Crystal record: Ba2LaBiO6 (R-3)

Ba2LaBiO6 was derived from Ba2ScBiO6 (R-3; itself a constructed crystal) by replacing Sc by La.

How was it computed?
The geometry is from PBEsol (our DFT code, 420 eV cutoff) under symmetry constraints. Values from the hybrid HSE06 (our DFT code) follow a separate relaxation.

Computing times, on virtual CPUs of a shared AMD EPYC server
Method | k-points | One run
PBEsol (our DFT code) | 5×5×5 | 33 s on 1 CPU
r2SCAN (our DFT code) | 5×5×5 | 18 s on 1 CPU
TM (VASP) | 5×5×5 | not given
HSE06 (our DFT code) | 3×3×3 | 40 s on 1 CPU
SCAN0 (VASP) | 3×3×3 | not given
One run is the wall time to compute the 10-atom cell from scratch, at fixed geometry with those k-points, plus any analysis of its bands, orbitals and charges, which differs between methods. Semilocal runs correct the energies, forces and stresses of HSE06 (our DFT code) and SCAN0 (VASP) for a coarse k-mesh, and a single run's time leaves them out.

Spin-orbit coupling is left out of the properties listed below, though the crystal holds Bi. A static permittivity above about 25 can be sensitive to the pseudopotential for Ba. Programs then differ by 10 to 40%, and two that agree can share an error. The HSE06 k-mesh is coarse, which can put its gap about 0.1 eV off.

What does the calculation predict?
Property | PBEsol | HSE06
Band gap (eV) | 2.27 | 3.82
Formation energy (eV/atom) | −2.449 | −2.399
Volume per atom (Å³) | 16.75 | 16.88
Mean static permittivity | 29.4 | n/a

In PBEsol the gap is nearly direct; the valence edge is mainly O p; the conduction edge is mainly O p and Bi s. SCAN0 typically makes a semiconductor's gap 0.7 eV too wide. The hybrid SCAN0 in the program VASP disagrees on the band gap, giving 5.02 eV.

What is known of its stability?
At 0 K, PBEsol finds it unstable against strain.

Where are the atoms?
The crystal is trigonal (R-3). Its primitive cell in JSON:
{"lattice_angstrom": [[-3.1163, 1.7992, 4.9801], [0.0, -3.5984, 4.9801], [3.1163, 1.7992, 4.9801]], "species": ["O", "O", "O", "O", "O", "O", "La", "Ba", "Ba", "Bi"], "fractional": [[0.2295, 0.694, 0.8326], [0.7705, 0.306, 0.1674], [0.8326, 0.2295, 0.694], [0.1674, 0.7705, 0.306], [0.694, 0.8326, 0.2295], [0.306, 0.1674, 0.7705], [0.5, 0.5, 0.5], [0.2459, 0.2459, 0.2459], [0.7541, 0.7541, 0.7541], [0.0, 0.0, 0.0]]}